Relaxed point defects in Ba2Y2O5 (C2/m)

Each is one defect in a periodic cell, named by the atoms that it adds and removes. Nearby atoms may have rearranged, and its site needn't be the most stable one. Unless it was free, the lattice is the bulk crystal's, which may come from another functional.

W in place of one Y atom (Ba16O40WY15, charge +3), loosely relaxed in r2SCAN:
72
Lattice="3.9297 -8.5982 -5.8923 -3.9297 -8.5982 5.8923 -12.3456 0 0.0025" pbc="T T T"
Ba -3.945 -8.598 -5.758
O -8.301 -8.601 -5.312
O -4.73 -10.733 -4.281
O -4.729 -6.456 -4.282
O 1.796 -8.596 -4.143
O -1.751 -8.6 -3.633
Y -2.46 -10.765 -3.488
O -8.273 -10.504 -3.488
O -8.274 -6.696 -3.485
Y -2.457 -6.432 -3.489
W -8.636 -8.599 -3.425
Y 0.233 -12.947 -2.456
O -6.852 -8.598 -2.484
Y 0.232 -4.251 -2.455
Y -5.91 -10.756 -2.419
Y 0.216 -8.599 -2.431
Y -5.906 -6.442 -2.42
O -6.634 -12.845 -2.348
O -0.371 -10.772 -2.3
O -0.37 -6.426 -2.3
O -6.634 -4.354 -2.347
O -9.649 -8.602 -1.825
O -3.713 -10.75 -1.658
O -3.713 -6.458 -1.66
O -9.895 -12.958 -1.613
O -9.896 -4.246 -1.614
Ba -4.448 -8.6 -0.193
Ba -10.656 -15.055 -0.112
Ba -4.487 -12.882 -0.145
Ba -10.636 -10.807 -0.139
O -6.192 -10.7 -0.105
O -12.224 -8.599 -0.136
O -6.191 -6.498 -0.104
Ba -10.636 -6.393 -0.141
Ba -4.485 -4.318 -0.147
Ba -10.653 -2.145 -0.114
O -6.168 -15.032 -0.006
O -6.169 -2.166 -0.006
O -12.321 -12.95 0.09
Ba -7.855 -12.887 0.133
Ba -1.663 -10.755 0.075
Ba -1.663 -6.438 0.074
Ba -7.856 -4.31 0.133
O -12.318 -4.248 0.09
Ba -1.72 -15.004 0.195
Ba -7.868 -8.598 0.154
Ba -1.722 -2.195 0.188
O -2.432 -8.595 1.518
O -2.488 -12.845 1.606
O -8.633 -10.739 1.63
O -8.633 -6.451 1.629
O -2.488 -4.346 1.606
O -11.945 -10.742 2.245
O -5.72 -8.6 2.18
O -11.944 -6.459 2.244
O -5.741 -12.857 2.256
O -5.741 -4.341 2.256
Y -12.611 -12.85 2.452
Y -6.427 -10.727 2.467
Y -12.57 -8.6 2.454
Y -6.426 -6.472 2.462
Y -12.611 -4.351 2.452
Y -3.657 -8.599 3.284
Y -9.874 -10.756 3.451
Y -9.871 -6.444 3.452
O -10.523 -8.599 3.646
O -4.347 -10.678 3.727
O -4.349 -6.518 3.728
O -7.631 -10.731 4.295
O -13.898 -8.602 4.25
O -7.628 -6.476 4.294
Ba -8.401 -8.601 5.741

W in place of one Y atom (Ba16O40WY15, charge +1, atomic moments summing to 1.8 μB), loosely relaxed in r2SCAN:
72
Lattice="3.9297 -8.5982 -5.8923 -3.9297 -8.5982 5.8923 -12.3456 0 0.0025" pbc="T T T"
Ba -3.933 -8.599 -5.748
O -8.335 -8.599 -5.574
O -4.711 -10.745 -4.268
O -4.71 -6.447 -4.267
O 1.62 -8.597 -4.197
O -8.23 -10.585 -3.577
O -1.776 -8.599 -3.637
O -8.221 -6.611 -3.576
Y -2.465 -10.764 -3.474
Y -2.466 -6.435 -3.47
W -8.705 -8.599 -3.45
Y 0.24 -12.94 -2.431
Y -5.938 -10.72 -2.426
O -6.718 -8.6 -2.395
Y 0.23 -8.599 -2.437
Y -5.943 -6.478 -2.428
Y 0.241 -4.258 -2.432
O -6.625 -12.855 -2.329
O -0.397 -10.768 -2.28
O -0.395 -6.429 -2.281
O -6.625 -4.341 -2.327
O -9.734 -8.593 -1.749
O -9.884 -12.945 -1.615
O -3.704 -10.742 -1.638
O -3.701 -6.466 -1.636
O -9.885 -4.259 -1.615
Ba -10.626 -10.773 -0.161
Ba -4.457 -8.601 -0.159
Ba -10.628 -6.428 -0.158
Ba -10.672 -15.091 -0.066
Ba -4.467 -12.897 -0.146
O -6.178 -10.731 -0.073
O -12.272 -8.6 -0.087
O -6.176 -6.469 -0.073
Ba -4.469 -4.303 -0.148
Ba -10.673 -2.107 -0.065
O -6.174 -15.035 -0.015
O -6.173 -2.164 -0.011
O -12.319 -12.912 0.052
Ba -7.862 -12.897 0.125
Ba -1.663 -10.757 0.107
Ba -7.847 -8.598 0.061
Ba -1.661 -6.438 0.104
O -12.319 -4.285 0.052
Ba -7.864 -4.3 0.126
Ba -1.678 -15.071 0.223
Ba -1.682 -2.126 0.222
O -2.486 -12.852 1.616
O -8.634 -10.741 1.614
O -2.452 -8.594 1.578
O -8.634 -6.45 1.615
O -2.486 -4.343 1.616
O -11.932 -10.746 2.24
O -5.718 -8.599 2.214
O -11.935 -6.455 2.242
O -5.749 -12.87 2.255
O -5.748 -4.331 2.256
Y -12.599 -12.891 2.441
Y -12.567 -8.6 2.446
Y -12.599 -4.305 2.44
Y -6.421 -10.729 2.456
Y -6.423 -6.469 2.457
Y -9.871 -10.758 3.439
Y -3.662 -8.6 3.387
Y -9.873 -6.441 3.439
O -10.518 -8.6 3.641
O -4.35 -10.704 3.695
O -4.348 -6.494 3.694
O -7.639 -10.729 4.278
O -13.833 -8.602 4.26
O -7.639 -6.477 4.28
Ba -8.396 -8.601 5.745

W in place of one Y atom (Ba16O40WY15, charge +2, atomic moments summing to 0.9 μB), loosely relaxed in r2SCAN:
72
Lattice="3.9297 -8.5982 -5.8923 -3.9297 -8.5982 5.8923 -12.3456 0 0.0025" pbc="T T T"
Ba -3.952 -8.598 -5.747
O -8.286 -8.6 -5.318
O -4.728 -10.748 -4.276
O -4.727 -6.441 -4.277
O 1.611 -8.596 -4.215
O -1.794 -8.6 -3.621
Y -2.469 -10.773 -3.48
O -8.199 -10.613 -3.527
O -8.199 -6.585 -3.528
Y -2.468 -6.425 -3.482
W -8.586 -8.599 -3.408
O -6.798 -8.598 -2.478
Y 0.209 -8.599 -2.473
Y 0.23 -12.946 -2.438
Y -5.949 -10.772 -2.435
Y -5.947 -6.426 -2.435
Y 0.229 -4.253 -2.439
O -6.623 -12.877 -2.325
O -0.388 -10.775 -2.301
O -0.388 -6.423 -2.301
O -6.624 -4.321 -2.323
O -9.649 -8.601 -1.86
O -3.709 -6.448 -1.651
O -9.888 -12.957 -1.611
O -3.71 -10.76 -1.65
O -9.889 -4.247 -1.611
Ba -4.477 -12.895 -0.151
Ba -10.632 -10.792 -0.153
Ba -4.456 -8.6 -0.215
Ba -10.633 -6.408 -0.153
Ba -4.477 -4.306 -0.151
Ba -10.665 -15.053 -0.095
O -6.201 -10.705 -0.114
O -12.213 -8.6 -0.115
O -6.2 -6.493 -0.113
Ba -10.664 -2.147 -0.095
O -6.179 -15.035 -0.004
O -6.179 -2.164 -0.002
O -12.313 -12.914 0.06
Ba -7.852 -12.884 0.134
Ba -1.657 -10.761 0.075
Ba -7.855 -8.597 0.138
Ba -1.658 -6.435 0.074
O -12.313 -4.284 0.06
Ba -7.854 -4.313 0.135
Ba -1.707 -15.043 0.258
Ba -1.706 -2.153 0.258
O -2.44 -8.596 1.509
O -2.488 -12.839 1.615
O -8.63 -10.724 1.633
O -8.63 -6.466 1.633
O -2.488 -4.352 1.615
O -11.93 -10.737 2.235
O -5.722 -8.6 2.176
O -11.929 -6.463 2.235
O -5.744 -12.852 2.255
O -5.744 -4.347 2.255
Y -12.565 -8.599 2.443
Y -12.604 -12.869 2.451
Y -6.422 -10.726 2.482
Y -6.422 -6.472 2.481
Y -12.604 -4.329 2.45
Y -3.65 -8.599 3.285
Y -9.876 -10.748 3.455
Y -9.875 -6.452 3.455
O -4.349 -10.674 3.728
O -10.543 -8.6 3.651
O -4.349 -6.523 3.728
O -13.892 -8.603 4.245
O -7.629 -10.724 4.3
O -7.628 -6.483 4.299
Ba -8.407 -8.6 5.763

W in place of one Y atom (Ba16O40WY15, charge +3), relaxed in HSE06:
72
Lattice="3.9297 -8.5982 -5.8923 -3.9297 -8.5982 5.8923 -12.3456 0 0.0025" pbc="T T T"
Ba -3.944 -8.599 -5.759
O -8.301 -8.599 -5.304
O -4.737 -10.738 -4.281
O -4.737 -6.457 -4.283
O 1.803 -8.599 -4.13
O -1.746 -8.599 -3.638
Y -2.461 -10.765 -3.488
O -8.269 -10.496 -3.482
O -8.269 -6.703 -3.482
Y -2.46 -6.433 -3.488
W -8.626 -8.599 -3.426
Y 0.232 -12.944 -2.46
O -6.848 -8.599 -2.489
Y 0.231 -4.254 -2.459
O -6.637 -12.845 -2.35
Y -5.906 -10.761 -2.42
Y 0.211 -8.599 -2.429
Y -5.905 -6.436 -2.421
O -0.374 -10.771 -2.294
O -0.374 -6.427 -2.295
O -6.637 -4.353 -2.35
O -9.637 -8.602 -1.83
O -3.71 -10.746 -1.66
O -3.711 -6.456 -1.661
O -9.896 -12.961 -1.61
O -9.897 -4.239 -1.611
Ba -4.451 -8.599 -0.187
Ba -10.664 -15.056 -0.114
Ba -4.492 -12.884 -0.136
Ba -10.647 -10.815 -0.132
O -6.186 -10.701 -0.107
O -12.218 -8.599 -0.139
O -6.186 -6.497 -0.106
Ba -10.648 -6.384 -0.133
Ba -4.492 -4.315 -0.136
Ba -10.663 -2.142 -0.115
O -6.175 -15.033 -0.008
O -6.175 -2.164 -0.008
O -12.321 -12.951 0.095
Ba -7.848 -12.886 0.128
Ba -1.659 -10.758 0.072
Ba -7.851 -8.598 0.146
Ba -1.659 -6.439 0.071
Ba -7.848 -4.312 0.127
O -12.32 -4.247 0.095
Ba -1.708 -15 0.195
Ba -1.706 -2.198 0.193
O -2.431 -8.598 1.508
O -2.491 -12.841 1.607
O -8.633 -10.738 1.631
O -8.633 -6.456 1.63
O -2.49 -4.354 1.607
O -11.947 -10.739 2.248
O -5.722 -8.6 2.179
O -11.948 -6.46 2.247
O -5.743 -12.857 2.259
O -5.744 -4.342 2.26
Y -12.57 -8.6 2.45
Y -12.616 -12.844 2.46
Y -6.427 -10.728 2.471
Y -6.426 -6.471 2.47
Y -12.616 -4.356 2.46
Y -3.656 -8.599 3.265
Y -9.874 -10.754 3.448
Y -9.873 -6.444 3.448
O -10.528 -8.599 3.643
O -4.341 -10.675 3.723
O -4.341 -6.522 3.723
O -13.901 -8.599 4.239
O -7.626 -10.727 4.297
O -7.626 -6.475 4.295
Ba -8.42 -8.599 5.729

W in place of one Y atom (Ba16O40WY15, charge +2, atomic moments summing to 1 μB), relaxed in HSE06:
72
Lattice="3.9297 -8.5982 -5.8923 -3.9297 -8.5982 5.8923 -12.3456 0 0.0025" pbc="T T T"
Ba -3.949 -8.599 -5.756
O -8.275 -8.6 -5.307
O -4.735 -10.753 -4.279
O -4.735 -6.442 -4.279
O 1.609 -8.599 -4.211
O -1.794 -8.599 -3.627
Y -2.472 -10.772 -3.478
O -8.196 -10.612 -3.523
O -8.195 -6.588 -3.525
Y -2.472 -6.427 -3.478
W -8.573 -8.6 -3.409
O -6.796 -8.599 -2.48
Y 0.204 -8.599 -2.48
Y 0.228 -12.945 -2.443
Y -5.945 -10.778 -2.436
Y -5.944 -6.42 -2.435
Y 0.228 -4.252 -2.444
O -6.623 -12.878 -2.326
O -0.389 -10.774 -2.298
O -0.389 -6.423 -2.298
O -6.622 -4.32 -2.325
O -9.637 -8.6 -1.866
O -9.889 -12.955 -1.609
O -3.707 -10.756 -1.649
O -3.707 -6.446 -1.65
O -9.889 -4.246 -1.61
Ba -4.453 -8.6 -0.209
Ba -10.675 -15.052 -0.1
Ba -4.481 -12.89 -0.138
Ba -10.645 -10.803 -0.141
O -6.198 -10.702 -0.115
O -12.202 -8.599 -0.121
O -6.197 -6.496 -0.114
Ba -10.645 -6.396 -0.14
Ba -4.482 -4.308 -0.138
Ba -10.674 -2.147 -0.099
O -6.182 -15.033 -0.003
O -6.182 -2.165 -0.002
O -12.318 -12.919 0.061
Ba -7.847 -12.883 0.126
Ba -1.652 -10.763 0.075
Ba -7.843 -8.599 0.14
Ba -1.652 -6.434 0.075
O -12.317 -4.279 0.062
Ba -7.847 -4.315 0.127
Ba -1.696 -15.047 0.259
Ba -1.696 -2.151 0.258
O -2.437 -8.598 1.504
O -2.49 -12.841 1.617
O -8.631 -10.726 1.633
O -8.631 -6.47 1.633
O -2.49 -4.355 1.617
O -11.932 -10.737 2.238
O -5.725 -8.6 2.174
O -11.933 -6.463 2.238
O -5.748 -12.851 2.26
O -5.749 -4.348 2.261
Y -12.561 -8.6 2.439
Y -12.607 -12.868 2.457
Y -6.424 -10.726 2.488
Y -6.424 -6.472 2.488
Y -12.607 -4.332 2.457
Y -3.651 -8.599 3.267
Y -9.876 -10.746 3.452
Y -9.876 -6.452 3.452
O -10.544 -8.599 3.646
O -4.344 -10.67 3.723
O -4.344 -6.528 3.723
O -13.897 -8.6 4.232
O -7.627 -10.724 4.302
O -7.627 -6.477 4.302
Ba -8.419 -8.599 5.753

W in place of one Y atom (Ba16O40WY15, charge +1, atomic moments summing to 1.9 μB), relaxed in HSE06:
72
Lattice="3.9297 -8.5982 -5.8923 -3.9297 -8.5982 5.8923 -12.3456 0 0.0025" pbc="T T T"
Ba -3.927 -8.599 -5.76
O -8.315 -8.599 -5.586
O -4.717 -10.743 -4.268
O -4.717 -6.452 -4.267
O 1.618 -8.599 -4.192
O -8.226 -10.584 -3.58
O -1.778 -8.599 -3.642
O -8.219 -6.613 -3.58
Y -2.467 -10.762 -3.466
Y -2.468 -6.437 -3.464
W -8.699 -8.6 -3.446
Y 0.237 -12.938 -2.436
Y -5.934 -10.722 -2.424
O -6.706 -8.6 -2.394
Y 0.223 -8.598 -2.439
Y -5.938 -6.476 -2.426
Y 0.237 -4.259 -2.436
O -6.628 -12.854 -2.33
O -0.395 -10.766 -2.277
O -0.395 -6.431 -2.277
O -6.628 -4.343 -2.328
O -9.733 -8.596 -1.749
O -9.885 -12.937 -1.616
O -3.699 -10.739 -1.634
O -3.698 -6.464 -1.633
O -9.885 -4.263 -1.617
Ba -10.674 -15.089 -0.073
Ba -4.478 -12.896 -0.137
Ba -10.641 -10.782 -0.145
O -6.177 -10.728 -0.07
O -12.266 -8.599 -0.084
Ba -4.456 -8.599 -0.148
O -6.178 -6.472 -0.07
Ba -10.64 -6.418 -0.145
Ba -4.479 -4.304 -0.138
Ba -10.675 -2.109 -0.071
O -6.177 -15.036 -0.013
O -6.176 -2.162 -0.01
O -12.323 -12.919 0.052
Ba -7.853 -12.9 0.121
Ba -1.658 -10.76 0.103
Ba -7.835 -8.599 0.065
Ba -1.657 -6.437 0.103
O -12.322 -4.278 0.053
Ba -7.854 -4.297 0.121
Ba -1.672 -15.074 0.211
Ba -1.674 -2.124 0.21
O -2.489 -12.858 1.616
O -8.638 -10.746 1.615
O -2.45 -8.598 1.574
O -8.637 -6.449 1.617
O -2.489 -4.339 1.616
O -11.935 -10.747 2.244
O -5.72 -8.599 2.22
O -11.935 -6.453 2.245
O -5.754 -12.871 2.26
O -5.754 -4.329 2.26
Y -12.604 -12.894 2.445
Y -12.564 -8.6 2.442
Y -12.604 -4.305 2.445
Y -6.42 -10.731 2.459
Y -6.421 -6.469 2.46
Y -9.873 -10.758 3.437
Y -3.658 -8.599 3.377
Y -9.874 -6.44 3.438
O -10.519 -8.599 3.634
O -4.344 -10.703 3.688
O -4.343 -6.495 3.688
O -7.637 -10.728 4.277
O -13.828 -8.601 4.251
O -7.636 -6.473 4.279
Ba -8.41 -8.599 5.742
